Relaxed structures: Cu9In4 with Au on 11 of 36 Cu sites and Sn on 3 of 16 In sites

The cell and atoms relaxed within their starting symmetry. The learned potential PET-MAD chose the sites of any additives.

The crystal (Au11Cu25In13Sn3), relaxed in r2SCAN:
52
Lattice="9.432 0.0627 -0.0617 0.0628 9.365 -0.0859 -0.062 -0.0854 9.4357" pbc="T T T"
Au 3.668 9.301 -0.073
Cu 3.049 3.369 0.048
Au 9.414 3.632 -0.034
Au 6.278 6.014 0.226
In 1.434 1.386 1.25
In 8.075 7.967 1.224
Au 7.907 1.416 1.378
Au 1.489 7.843 1.392
Cu 4.578 4.575 1.534
Sn 5.001 1.895 1.691
In 1.777 5.008 1.845
In 4.281 7.326 1.808
In 7.566 4.268 1.953
Cu 3.223 0.246 3.004
Au 6.16 9.05 2.997
Cu 3.147 3.095 3.123
Cu 6.223 6.168 3.147
Cu 0.137 0.097 3.222
Au 0.276 2.95 3.319
Au 9.144 6.339 3.269
Cu 5.587 3.719 3.787
Cu 3.792 5.532 3.794
In 1.951 7.651 4.324
In 7.507 1.695 4.396
Cu 4.705 1.44 4.707
Cu 7.821 4.637 4.737
Cu 1.558 4.756 4.707
Cu 4.664 7.813 4.71
In 2.026 1.651 5.009
In 7.389 7.521 5.084
Cu 3.804 3.762 5.554
Cu 5.575 5.529 5.597
Au 9.446 9.34 5.686
Cu 9.296 3.112 6.005
Cu 6.286 3.126 6.214
Cu 0.196 6.293 6.171
Cu 3.177 6.274 6.205
Cu 3.416 9.138 6.326
Cu 6.065 0.212 6.407
Sn 1.76 4.417 7.38
In 7.679 4.968 7.466
Sn 4.39 1.948 7.56
In 5.062 7.43 7.621
Au 1.53 1.524 7.838
In 8.093 1.463 7.854
Cu 4.655 4.637 7.854
Au 7.919 7.883 7.865
In 1.468 8.008 7.882
Cu 6.094 0.294 9.077
Cu 6.293 3.121 9.127
Cu 2.992 6.012 9.132
Cu 0.227 6.05 9.091
